Relaxed structures: amorphous SiO2/HfO2 with an oxide layer of 50% Tc and 50% Ti

Each slab has the added oxide between SiO2 below and HfO2 above. Learned potentials melted, quenched and relaxed it. DFT then relaxed only its middle, for up to 12 steps.

A slab (Hf24O118Si24Tc4Ti4), relaxed in r2SCAN:
174
Lattice="10.5 0 0 0 10.5 0 0 0 31" pbc="T T F"
O 1.109 0.936 5.438
O 3.78 10.468 5.359
O 9.047 0.356 5.649
O 6.567 9.819 5.618
O 8.426 7.992 5.777
Si 2.573 0.771 6.119
Si 8.095 9.594 6.15
Si 10.237 1.318 6.273
O 10.096 2.97 6.283
O 6.473 6.124 6.275
Si 5.128 10.182 6.283
O 3.135 2.263 6.457
O 8.878 5.301 6.522
Si 7.968 6.648 6.632
O 5.051 3.951 6.803
O 5.435 1.147 6.965
Si 9.962 4.317 7.246
O 4.681 8.892 7.169
Si 4.541 2.48 7.254
Si 5.628 5.337 7.426
O 0.673 5.413 7.525
O 2.347 10.496 7.555
O 10.433 0.871 7.828
O 8.275 9.634 7.763
O 2.32 7.533 7.944
O 4.578 6.407 8.033
O 7.896 7.128 8.201
Si 3.906 7.888 8.182
Si 0.96 6.769 8.419
O 10.276 7.886 8.407
O 6.603 4.826 8.624
Si 1.273 0.52 8.659
O 9.624 3.639 8.692
Si 8.754 8.41 8.715
O 4.354 2.448 8.86
O 1.779 1.982 9.155
O 4.144 8.518 9.704
Si 3.077 2.666 9.815
O 2.802 4.266 9.932
O 1.148 6.329 9.969
O 1.04 10.131 10.005
Si 6.871 5.007 10.16
O 8.338 8.797 10.185
Si 9.507 3.603 10.295
O 8.396 4.726 10.631
O 6.487 6.495 10.614
Si 1.63 5.009 10.733
O 9.149 2.134 10.88
O 5.935 3.893 10.873
O 0.389 4.033 11.023
O 3.217 2.045 11.279
Si 4.043 8.856 11.319
Si 1.094 9.595 11.575
O 2.447 8.673 11.672
Si 8.544 9.022 11.767
O 4.522 10.39 11.777
O 10.174 8.846 11.92
O 8.049 0.06 12.08
O 2.23 5.443 12.206
Si 6.317 6.885 12.172
O 4.944 7.788 12.194
Si 8.5 1.629 12.294
Si 4.099 1.366 12.447
Si 6.166 3.722 12.466
O 7.595 7.897 12.527
O 1.267 0.221 12.718
O 7.511 2.848 12.728
O 5.077 2.601 12.919
O 6.26 5.36 12.932
O 10.237 6.001 13.428
O 9.488 1.597 13.567
O 3.35 1.088 13.839
Tc 1.347 5.78 13.771
Si 1.901 0.478 14.231
O 1.949 7.191 14.385
O 10.135 9.702 14.619
O 1.534 4.418 14.846
O 4.131 5.62 14.886
O 7.691 0.194 14.993
O 0.993 1.56 15.059
Tc 9.386 0.65 15.211
O 2.117 9.698 15.196
O 9.262 2.164 16.205
Hf 0.472 3.268 16.309
Ti 6.369 10.416 16.382
O 9.9 4.881 16.518
O 0.193 7.563 16.473
Ti 0.865 9.164 16.496
O 5.24 1.283 16.645
Tc 4.149 5.667 16.576
O 5.936 8.818 16.851
O 9.967 10.429 16.882
O 5.696 6.154 17.137
O 2.955 6.772 17.136
O 3.763 4.105 17.184
O 2.003 0.861 17.59
O 8.239 7.191 17.636
Ti 9.791 6.296 17.657
O 7.343 0.503 17.793
O 1.39 3.368 17.959
O 6.978 3.445 18.044
Ti 6.001 2.011 18.187
O 1.75 8.991 18.156
Hf 6.546 7.699 18.521
O 0.78 6.344 18.878
O 3.989 0.045 19.139
Tc 2.245 0.231 19.129
O 4.467 8.081 19.109
O 4.537 2.645 19.215
O 9.137 5.271 19.318
Hf 2.747 3.69 19.364
Hf 2.525 7.381 19.38
O 9.296 2.185 19.486
O 9.306 8.995 19.543
Hf 8.441 0.195 19.595
O 3.53 5.549 19.613
Hf 7.964 3.776 19.813
O 6.461 6.158 19.792
O 0.48 0.29 19.897
O 6.778 1.561 20.012
O 6.675 9.262 19.963
O 2.239 1.813 20.212
O 2.34 9.245 20.473
O 1.194 4.003 20.679
Hf 4.844 9.185 20.805
Hf 10.46 5.686 20.859
Hf 0.19 2.195 20.963
Hf 5.08 5.551 21.031
Hf 5.24 2.239 21.125
O 1.366 7.168 21.093
Hf 0.14 8.894 21.053
O 6.466 3.927 21.153
O 3.934 3.811 21.5
O 9.31 3.813 21.506
O 9.278 0.345 21.556
O 4.343 0.46 21.593
O 9.384 7.322 21.555
O 4.239 7.364 21.551
O 0.034 2.112 23.167
O 5.287 2.113 23.173
O 0.037 5.608 23.165
O 5.286 5.614 23.174
O 0.036 9.11 23.167
O 5.289 9.109 23.171
O 2.761 2.115 23.369
O 8.007 2.113 23.361
O 2.759 5.616 23.367
O 8.009 5.616 23.36
O 2.759 9.117 23.369
O 8.011 9.113 23.361
Hf 9.124 0.365 23.649
Hf 9.123 3.864 23.647
Hf 9.125 7.364 23.648
Hf 3.875 0.365 23.66
Hf 3.875 3.867 23.658
Hf 3.873 7.367 23.659
Hf 1.288 2.114 24.753
Hf 6.541 2.112 24.755
Hf 1.287 5.612 24.753
Hf 6.542 5.614 24.755
Hf 1.286 9.113 24.755
Hf 6.543 9.111 24.755
O 5.249 0.363 25.13
O 10.495 0.364 25.122
O 5.247 3.867 25.13
O 10.494 3.865 25.121
O 5.247 7.369 25.129
O 10.493 7.364 25.122
O 2.435 0.365 25.184
O 7.69 0.363 25.176
O 2.436 3.864 25.181
O 7.688 3.864 25.173
O 2.433 7.364 25.182
O 7.69 7.362 25.178

A slab (Hf24O118Si24Tc4Ti4), relaxed in r2SCAN:
174
Lattice="10.5 0 0 0 10.5 0 0 0 31" pbc="T T F"
O 0.8 4.905 5.383
O 2.121 7.28 5.366
O 0.813 2.128 5.728
O 10.127 7.461 5.737
O 3.674 9.359 5.672
O 4.831 1.484 5.776
O 3.021 3.514 5.843
Si 0.868 6.426 5.95
O 6.137 9.443 6.007
Si 1.425 3.586 6.131
O 0.05 10.174 6.141
Si 4.831 10.38 6.25
Si 3.241 7.932 6.338
Si 4.372 2.923 6.532
O 5.405 4.219 6.516
O 4.287 6.705 6.523
Si 9.913 8.779 6.691
O 6.742 6.724 6.759
Si 0.687 0.964 6.878
O 8.355 8.876 6.921
Si 6.857 8.357 7.003
Si 5.452 5.758 7.13
O 2.126 0.716 7.62
O 1.055 6.288 7.569
O 1.073 3.748 7.706
O 4.603 10.493 7.843
O 2.691 8.242 7.856
O 10.264 1.556 8.101
O 4.023 2.496 8.075
O 0.096 8.623 8.153
Si 3.498 0.993 8.473
Si 1.317 7.613 8.459
O 6.269 8.581 8.489
O 5.309 5.519 8.736
Si 0.381 2.865 8.861
O 9.731 3.769 9.555
O 3.471 0.732 10.036
O 1.433 2.529 10.046
O 1.403 7.088 9.968
Si 6.396 9.272 9.951
O 6.73 0.372 10.181
Si 5.119 5.529 10.332
O 7.767 8.56 10.508
O 3.814 6.391 10.73
O 4.953 9.129 10.747
O 8.65 1.99 11.012
O 5.101 4.03 11.017
O 6.376 6.322 10.959
Si 9.242 3.496 11.079
Si 2.257 6.327 11.127
Si 3.743 10.139 11.194
O 1.984 4.76 11.332
Si 7.46 1.015 11.498
Si 1.474 3.247 11.512
O 8.452 4.819 11.52
O 2.286 9.462 11.459
Si 8.516 8.698 11.937
O 10.153 8.721 11.952
O 10.481 3.358 12.111
Si 7.37 5.853 12.142
O 6.539 2.112 12.268
Si 1.228 8.671 12.426
O 7.994 10.218 12.406
O 4.183 0.47 12.52
O 2.288 2.307 12.505
Si 5.7 3.495 12.461
O 1.819 7.155 12.452
O 8.051 7.266 12.691
O 6.48 4.806 13.066
Si 3.546 1.732 13.332
O 4.546 2.995 13.49
O 1.292 9.342 13.909
O 0.268 5.909 14.312
O 3.003 1.156 14.755
O 8.194 5.659 14.992
Ti 1.643 0.037 15.223
O 4.199 7.703 15.197
O 0.183 1.335 15.433
O 7.522 1.329 15.453
Tc 9.635 6.358 15.469
O 9.423 8.066 15.731
O 1.371 3.843 16.014
O 1.806 6.926 16.258
Tc 0.279 2.695 16.564
Tc 3.444 7.14 16.578
O 9.24 3.419 16.822
O 1.799 9.954 16.843
Tc 7.278 0.635 16.963
O 5.785 10.38 17
O 4.177 5.651 17.113
O 9.854 5.873 17.184
O 6.783 4.702 17.275
O 8.568 9.958 17.291
O 3.628 8.266 17.865
O 0.776 2.151 18.108
Hf 9.217 8.141 18.051
O 7.398 1.851 18.191
Ti 5.428 4.771 18.407
O 7.706 6.856 18.431
O 4.477 3.188 18.482
Hf 8.412 4.827 18.454
O 0.577 8.068 18.619
Ti 2.336 9.632 18.731
O 3.531 0.428 18.933
O 6.819 4.063 19.675
O 1.203 0.133 19.828
Ti 4.043 2.049 19.787
O 9.281 3.39 19.768
O 8.646 8.757 19.835
O 5.475 6.023 19.871
O 9.533 5.95 19.946
O 2.062 5.52 20.113
O 9.106 0.873 20.23
O 5.543 8.822 20.204
O 5.737 1.257 20.273
O 2.301 2.57 20.337
O 2.508 8.502 20.341
Hf 0.343 2.003 20.373
Hf 0.873 7.065 20.413
Hf 6.982 7.527 20.355
Hf 7.543 2.167 20.452
O 4.366 3.357 21.283
Hf 2.469 4.349 21.599
Hf 9.312 4.724 21.624
Hf 5.747 4.799 21.593
Hf 9.072 9.82 21.608
Hf 5.719 10.162 21.604
O 0.286 8.665 21.702
Hf 1.938 9.922 21.661
O 0.427 3.485 21.765
O 7.579 3.501 21.943
O 7.402 6.101 21.91
O 3.805 0.339 22.005
O 7.366 8.785 21.971
O 0.411 0.782 22.112
O 7.443 0.792 22.095
O 0.373 6.028 22.148
O 3.962 5.742 22.163
O 2.167 4.796 23.738
O 5.664 4.798 23.74
O 9.166 4.793 23.742
O 2.167 10.044 23.754
O 5.665 10.046 23.755
O 9.166 10.042 23.753
O 2.167 2.071 23.942
O 5.67 2.071 23.944
O 9.167 2.065 23.947
O 2.166 7.323 23.939
O 5.672 7.322 23.944
O 9.169 7.32 23.94
Hf 0.418 0.956 24.238
Hf 3.917 0.958 24.238
Hf 7.416 0.956 24.24
Hf 0.417 6.208 24.224
Hf 3.918 6.21 24.224
Hf 7.419 6.208 24.228
Hf 2.168 3.547 25.324
Hf 5.668 3.546 25.325
Hf 9.168 3.542 25.326
Hf 2.168 8.789 25.334
Hf 5.669 8.791 25.335
Hf 9.169 8.789 25.334
O 0.42 4.837 25.695
O 3.914 4.838 25.695
O 7.413 4.835 25.697
O 0.418 10.084 25.71
O 3.916 10.084 25.71
O 7.413 10.082 25.711
O 0.418 2.398 25.756
O 3.918 2.399 25.755
O 7.418 2.397 25.76
O 0.417 7.642 25.755
O 3.917 7.643 25.754
O 7.423 7.642 25.758

A slab (Hf24O118Si24Tc4Ti4), relaxed in r2SCAN:
174
Lattice="10.5 0 0 0 10.5 0 0 0 31" pbc="T T F"
O 8.537 1.519 5.472
O 7.627 9.33 5.508
O 7.318 6.586 5.574
O 8.149 4.062 5.747
O 9.685 7.836 5.704
O 0.241 3.421 5.814
O 1.026 5.926 5.978
Si 9.214 2.897 6.131
O 5.529 4.662 6.119
Si 8.112 7.9 6.138
Si 7.677 0.293 6.202
Si 7.079 5.138 6.308
O 2.837 4.144 6.366
O 6.146 0.677 6.636
Si 1.261 4.443 6.616
Si 0.442 7.311 6.557
O 1.574 8.473 6.822
Si 4.309 4.074 7.044
O 4.557 2.524 7.357
O 8.451 0.153 7.62
O 9.367 2.627 7.729
O 7.882 7.853 7.759
O 7.405 5.312 7.9
Si 5.653 1.527 7.955
O 10.353 6.924 8.007
O 3.285 7.091 8.12
O 0.984 4.418 8.235
Si 2.449 8.462 8.206
Si 8.473 1.536 8.489
O 4.376 4.827 8.479
O 7.002 2.208 8.559
O 3.362 9.729 8.554
Si 7.291 6.694 8.748
O 5.745 7.101 8.896
Si 4.351 6.326 9.055
O 5.231 0.659 9.25
Si 10.467 7.79 9.414
O 1.478 8.309 9.468
O 9.436 9.024 9.558
Si 0.766 4.204 9.81
Si 3.983 10.395 9.898
O 8.907 1.135 9.978
O 1.174 2.699 10.154
O 7.884 6.397 10.217
O 9.746 4.473 10.335
O 0.711 0.115 10.441
Si 9.633 10.296 10.531
O 3.095 1.033 10.646
O 1.738 5.201 10.642
O 4.102 6.221 10.631
O 10.292 6.95 10.771
Si 1.551 1.367 10.947
Si 9.171 5.828 11.038
O 4.295 9.239 10.983
O 5.029 3.568 11.226
Si 2.772 6.056 11.513
O 2.454 7.556 12.003
O 9.152 10.027 12.031
Si 3.639 8.623 12.349
O 5.463 1.181 12.394
O 1.195 1.534 12.512
O 8.955 5.65 12.614
Tc 5.147 2.791 12.693
O 3.11 5.264 12.88
O 4.807 7.865 13.211
O 2.922 9.753 13.211
O 6.46 3.472 13.567
O 1.01 3.849 13.648
O 3.598 2.928 13.684
O 6.865 9.435 13.668
Si 0.591 2.284 13.814
Si 2.557 4.214 13.938
Hf 8.794 10.467 13.889
O 9.515 1.964 14.006
O 7.111 6.765 14.006
Si 6.154 8.034 14.097
Si 8.574 6.054 14.158
O 7.22 1.16 14.553
O 0.342 9.657 14.637
Hf 2.373 0.014 14.923
O 9.575 7.12 14.86
O 8.471 4.708 15.042
O 1.446 1.719 15.053
O 5.09 5.593 15.077
O 4.381 0.445 15.189
Ti 6.036 10.41 15.341
Hf 7.81 2.889 15.432
O 2.703 4.741 15.454
O 5.778 8.46 15.672
O 8.49 9.537 15.659
Ti 10.098 8.581 15.928
O 3.056 7.239 16.25
Tc 4.018 5.78 16.334
O 6.098 2.972 16.459
O 8.714 1.826 16.849
O 2.386 9.852 16.816
O 6.518 10.464 17.134
O 3.219 2.295 17.2
O 10.195 9.95 17.309
Ti 8.536 0.134 17.466
O 5.252 6.65 17.496
O 0.461 7.63 17.518
O 0.452 3.941 17.688
O 3.927 4.617 17.706
Ti 4.906 2.827 17.792
Hf 6.129 8.526 17.932
O 8.076 8.477 17.982
Hf 2.346 8.109 18.146
Hf 2.781 0.734 18.276
O 4.142 9.324 18.647
O 4.72 1.307 18.831
Hf 9.834 8.542 19.143
O 1.032 1.588 19.158
Tc 0.131 3.235 19.172
O 5.733 3.887 19.23
O 3.049 6.681 19.281
O 8.946 3.219 19.39
O 1.345 9.326 19.375
O 8.94 10.488 19.359
Hf 4.773 5.762 19.516
O 6.166 7.215 19.7
O 6.391 10.034 19.719
O 9.152 7.005 20.057
O 0.818 4.217 20.346
O 2.961 0.472 20.391
Tc 4.822 10.441 20.38
Hf 1.033 0.158 21.017
Hf 6.778 3.684 21.062
O 7.434 1.867 21.206
Hf 7.548 6.979 21.189
Hf 8.347 0.161 21.285
O 10.214 9.216 21.328
O 5.107 1.303 21.393
O 5.188 5.189 21.398
O 4.636 9.074 21.41
O 10.138 1.456 21.504
O 8.04 5.037 21.461
O 7.669 8.856 21.64
O 6.356 0.017 23.128
O 6.359 3.506 23.13
O 6.357 7.01 23.132
O 1.111 0.008 23.152
O 1.111 3.502 23.151
O 1.11 7.006 23.153
O 3.827 0.01 23.332
O 9.084 0.006 23.336
O 3.83 3.509 23.334
O 9.084 3.503 23.338
O 3.827 7.01 23.33
O 9.084 7.007 23.34
Hf 4.947 1.76 23.613
Hf 10.202 1.755 23.633
Hf 4.945 5.26 23.613
Hf 10.199 5.255 23.635
Hf 4.944 8.761 23.611
Hf 10.2 8.758 23.635
Hf 2.366 0.007 24.733
Hf 7.607 0.008 24.717
Hf 2.366 3.506 24.732
Hf 7.607 3.504 24.719
Hf 2.366 7.007 24.733
Hf 7.607 7.008 24.72
O 1.071 1.759 25.11
O 3.515 1.756 25.15
O 6.314 1.764 25.089
O 1.069 5.257 25.109
O 3.513 5.259 25.148
O 6.314 5.261 25.087
O 1.07 8.759 25.11
O 3.514 8.757 25.149
O 6.314 8.767 25.082
O 8.757 1.754 25.151
O 8.753 5.254 25.151
O 8.754 8.758 25.152

A slab (Hf24O118Si24Tc4Ti4), relaxed in r2SCAN:
174
Lattice="10.5 0 0 0 10.5 0 0 0 31" pbc="T T F"
O 0.289 7.352 5.476
O 8.168 8.371 5.474
O 7.539 0.433 5.634
O 5.524 9.154 5.606
O 8.546 5.795 5.684
O 2.95 8.216 5.681
O 7.878 3.098 6.01
Si 9.219 7.242 6.009
Si 7.068 9.426 6.076
O 3.415 0.221 6.336
Si 4.06 9.236 6.335
O 9.895 1.526 6.403
O 10.325 4.081 6.381
Si 1.636 7.568 6.402
Si 8.265 1.59 6.511
O 1.94 2.366 6.529
Si 8.732 4.411 6.502
Si 0.412 2.685 6.946
O 2.099 6.208 7.175
Si 2.875 1.327 7.38
O 9.375 7.399 7.626
O 1.203 8.597 7.592
O 7.112 9.356 7.708
O 4.313 8.902 7.886
O 4.19 2.051 8.026
O 8.316 4.594 8.046
O 7.849 1.303 8.09
O 9.588 9.929 8.34
Si 10.303 8.498 8.389
O 1.874 0.763 8.57
O 0.317 2.795 8.575
O 5.764 4.244 8.575
O 3.12 4.274 8.6
Si 2.657 5.803 8.65
Si 8.041 10.284 8.675
Si 4.426 3.384 8.929
O 3.954 6.67 9.105
Si 7.231 4.564 9.243
Si 4.092 8.271 9.332
Si 0.966 1.708 9.557
O 1.428 5.864 9.7
O 7.374 6.056 9.9
O 10.462 8.043 9.928
O 2.725 8.772 10.061
O 7.711 10.079 10.226
O 5.268 8.729 10.347
O 10.406 0.865 10.432
O 4.483 3.05 10.485
O 7.553 3.538 10.501
O 1.821 2.552 10.662
Si 0.532 6.73 10.714
O 9.747 5.903 11.247
Si 8.147 6.301 11.316
O 4.751 0.645 11.431
Si 2.339 8.688 11.643
O 8.145 7.852 11.711
Si 7.897 9.438 11.713
Si 5.06 9.585 11.732
Si 4.691 2.205 11.826
O 1.541 7.28 11.889
Si 0.072 0.363 11.978
O 1.329 9.864 11.999
Si 7.352 3.688 12.145
Si 1.808 2.605 12.268
O 7.369 5.327 12.366
O 3.753 8.887 12.443
O 9.155 10.209 12.402
O 5.984 2.859 12.528
O 6.483 9.601 12.503
O 0.618 1.667 12.81
O 3.344 2.353 12.77
O 1.545 4.109 12.929
O 8.47 3.146 13.167
O 4.215 4.99 13.664
Tc 2.698 4.642 14.262
O 0.529 10.137 14.519
O 2.111 6.07 14.927
Ti 8.551 3.461 15.027
O 4.495 9.848 15.026
O 8.416 9.725 15.232
O 2.825 3.497 15.538
O 6.825 3.78 15.6
O 9.782 4.721 15.59
O 9.173 2.024 15.839
Tc 10.002 9.639 15.751
O 10.433 7.953 16.046
Tc 3.661 9.811 16.474
O 2.692 0.751 16.616
O 2.718 8.368 16.626
Hf 10.105 6.128 16.902
O 8.112 6.574 16.877
O 5.143 7.195 16.893
O 10.329 0.102 17.156
O 5.088 2.143 17.21
Ti 6.184 3.511 17.287
Ti 3.555 6.365 17.422
O 4.451 4.597 17.54
O 1.614 5.721 17.578
Ti 6.814 7.415 17.724
Hf 9.701 2.106 17.821
Hf 3.168 2.697 17.751
O 1.089 2.921 17.837
O 4.746 9.853 17.814
O 8.014 3.313 17.893
O 7.552 9.011 18.1
O 9.75 5.619 18.814
O 0.637 8.226 18.902
O 3.673 6.623 19.103
O 3.232 1.385 19.32
O 6.638 6.289 19.289
O 9.35 0.843 19.387
Hf 0.977 4.562 19.408
O 6.219 3.762 19.501
O 2.95 3.89 19.46
O 9.841 3.326 19.579
O 6.261 0.929 19.671
Hf 8.13 4.633 19.803
Hf 7.808 9.985 19.878
Hf 4.534 10.309 19.919
Hf 4.666 4.984 19.993
Tc 1.488 7.999 20.338
O 2.976 8.944 20.251
O 5.854 8.905 20.299
O 1.438 6.239 20.689
O 8.302 8.478 20.954
Hf 9.851 1.94 21.164
Hf 2.738 2.314 21.2
Hf 6.298 2.264 21.193
O 8.073 3.207 21.242
O 1.113 3.506 21.203
Hf 6.723 7.306 21.223
O 4.555 3.382 21.362
O 1.143 0.967 21.537
O 8.032 5.778 21.477
O 4.944 6.097 21.545
O 0.597 8.722 21.523
O 8.103 0.738 21.625
O 4.524 0.805 21.627
O 2.887 1.964 23.268
O 6.383 1.96 23.267
O 9.886 1.958 23.267
O 2.879 7.212 23.263
O 6.386 7.209 23.265
O 9.888 7.209 23.265
O 2.885 4.685 23.458
O 6.386 4.684 23.459
O 9.886 4.681 23.454
O 2.886 9.937 23.459
O 6.385 9.934 23.457
O 9.886 9.933 23.456
Hf 8.136 0.551 23.749
Hf 1.135 5.803 23.747
Hf 4.635 5.801 23.746
Hf 8.137 5.8 23.747
Hf 1.137 0.553 23.75
Hf 4.636 0.554 23.751
Hf 6.385 3.216 24.85
Hf 9.886 3.217 24.849
Hf 2.884 8.466 24.847
Hf 6.385 8.466 24.847
Hf 9.886 8.465 24.848
Hf 2.885 3.218 24.851
O 1.136 1.926 25.222
O 4.636 1.927 25.224
O 8.135 1.925 25.219
O 1.135 7.175 25.221
O 4.631 7.176 25.214
O 8.137 7.175 25.217
O 1.133 4.367 25.276
O 4.635 4.368 25.276
O 8.137 4.367 25.277
O 1.134 9.617 25.277
O 4.636 9.616 25.276
O 8.135 9.616 25.276

A slab (Hf24O118Si24Tc4Ti4), relaxed in r2SCAN:
174
Lattice="10.5 0 0 0 10.5 0 0 0 31" pbc="T T F"
O 8.62 4.161 5.352
O 5.714 4.137 5.544
O 0.747 5.16 5.51
O 2.702 7.331 5.637
O 5.277 7.773 5.824
O 3.892 2.138 5.972
Si 7.195 4.681 6.022
O 7.341 6.293 5.961
O 3.81 9.864 6.149
Si 10.064 4.243 6.171
Si 2.022 5.938 6.227
O 3.202 4.806 6.26
Si 4.367 3.67 6.394
Si 3.845 8.242 6.391
O 0.061 2.708 6.521
O 7.486 8.92 6.61
Si 6.628 7.547 6.677
O 9.301 0.423 6.79
Si 3.911 0.792 6.93
Si 8.727 9.537 7.441
O 9.757 8.275 7.523
Si 9.943 1.676 7.645
O 7.202 4.192 7.56
O 9.688 4.899 7.623
O 1.394 6.51 7.609
O 2.667 0.768 7.94
O 5.21 1.019 7.926
O 4.679 3.568 7.984
O 3.847 7.892 7.995
O 6.277 7.185 8.244
Si 0.535 7.675 8.33
Si 8.517 4.153 8.48
O 8.979 2.593 8.596
O 1.433 8.998 8.573
O 0.371 0.977 8.776
Si 5.148 2.332 8.912
O 8.257 10.079 8.891
Si 1.675 0.043 8.977
Si 4.896 7.31 9.102
O 6.416 2.823 9.719
O 4.347 5.992 9.84
O 10.469 7.125 9.776
O 4.152 1.814 10.114
O 8.329 4.435 10.051
O 5.196 8.447 10.207
Si 8.597 0.111 10.44
O 2.139 0.091 10.504
Si 7.635 3.089 10.731
O 8.324 1.656 10.856
O 10.074 10.31 10.988
O 2.39 5.071 11.388
Si 3.831 5.798 11.375
Si 10.11 6.994 11.354
O 7.554 9.846 11.43
Si 3.986 1.217 11.633
O 0.3 2.613 11.55
Ti 0.989 0.838 11.791
O 10.204 5.419 11.805
O 8.611 7.482 11.795
Si 4.835 8.592 11.773
Ti 0.947 4.17 12.045
O 4.317 10.111 11.999
O 4.812 4.758 12.111
O 3.822 7.301 12.065
O 7.179 3.615 12.19
O 2.616 1.73 12.314
O 0.668 7.814 12.273
O 5.149 2.029 12.462
Si 7.687 8.635 12.462
Si 5.649 3.523 12.725
O 6.133 8.233 12.728
O 0.924 10.431 13.382
O 8.376 9.065 13.919
O 1.253 3.984 13.97
Hf 0.922 8.607 14.005
O 5.693 3.779 14.319
O 8.256 5.538 14.695
O 2.938 8.414 14.704
O 0.093 6.913 14.88
Ti 7.172 4.16 15.26
O 3.111 2.429 15.418
O 8.298 2.729 15.383
Tc 2.277 3.871 15.393
O 3.379 5.136 15.375
Si 8.69 9.18 15.511
Si 9.254 6.417 15.577
O 10.291 9.451 15.677
O 8.358 7.705 16.176
Tc 3.632 8.667 16.298
O 5.133 9.489 16.321
O 7.858 10.235 16.431
O 1.268 3.972 16.838
O 6.55 4.415 16.896
Hf 8.413 1.691 16.986
O 9.508 5.737 17.057
O 3.824 7.209 17.066
O 2.426 9.603 17.122
O 10.256 1.232 17.434
Hf 0.496 9.992 17.852
O 6.612 1.634 17.961
O 8.695 3.244 18.347
Hf 10.303 4.317 18.289
Hf 6.421 10.025 18.276
O 9.89 8.499 18.407
Hf 8.553 7.102 18.564
O 6.668 7.945 18.552
Hf 6.489 3.611 18.732
O 1.904 6.46 18.984
O 7.138 5.544 19.331
O 4.812 10.065 19.277
O 4.773 4.025 19.591
O 9.589 5.578 19.576
O 7.862 10.192 19.573
O 1.214 10.411 19.575
O 1.112 3.936 19.844
O 4.269 6.723 20.005
Ti 6.064 7.035 20.262
Tc 2.492 6.925 20.499
O 8.198 7.403 20.693
O 7.084 3.423 20.8
O 4.813 1.712 20.978
O 3.099 8.618 20.955
Hf 8.168 5.122 21.143
O 0.937 7.669 21.063
O 5.979 8.486 21.26
Hf 4.675 10.228 21.267
Hf 5.049 3.491 21.432
Hf 8 9.44 21.403
Hf 1.254 9.706 21.397
Tc 1.047 3.689 21.594
O 0.082 2.338 21.674
O 2.568 5.645 21.743
O 2.672 3.142 21.831
O 10.145 4.988 21.936
O 6.344 5.71 21.852
O 9.846 10.228 21.874
O 6.565 0.221 22.023
O 2.824 0.308 22.011
O 1.179 4.208 23.586
O 4.677 4.214 23.583
O 8.186 4.208 23.585
O 1.182 9.457 23.593
O 4.681 9.462 23.591
O 8.19 9.457 23.594
O 1.178 1.485 23.788
O 4.679 1.487 23.783
O 8.182 1.484 23.787
O 1.18 6.736 23.786
O 4.682 6.74 23.778
O 8.182 6.737 23.783
Hf 2.928 0.374 24.076
Hf 6.429 0.375 24.075
Hf 9.931 0.372 24.079
Hf 2.931 5.625 24.067
Hf 6.431 5.627 24.066
Hf 9.931 5.623 24.071
Hf 1.179 2.963 25.173
Hf 4.678 2.963 25.167
Hf 8.18 2.961 25.172
Hf 1.182 8.209 25.178
Hf 4.683 8.21 25.173
Hf 8.184 8.207 25.177
O 2.928 4.258 25.542
O 6.427 4.257 25.537
O 9.929 4.257 25.547
O 2.93 9.506 25.549
O 6.433 9.506 25.547
O 2.929 1.817 25.598
O 6.427 1.817 25.596
O 9.928 1.815 25.602
O 2.935 7.063 25.595
O 6.431 7.064 25.594
O 9.93 7.062 25.599
O 9.934 9.504 25.556
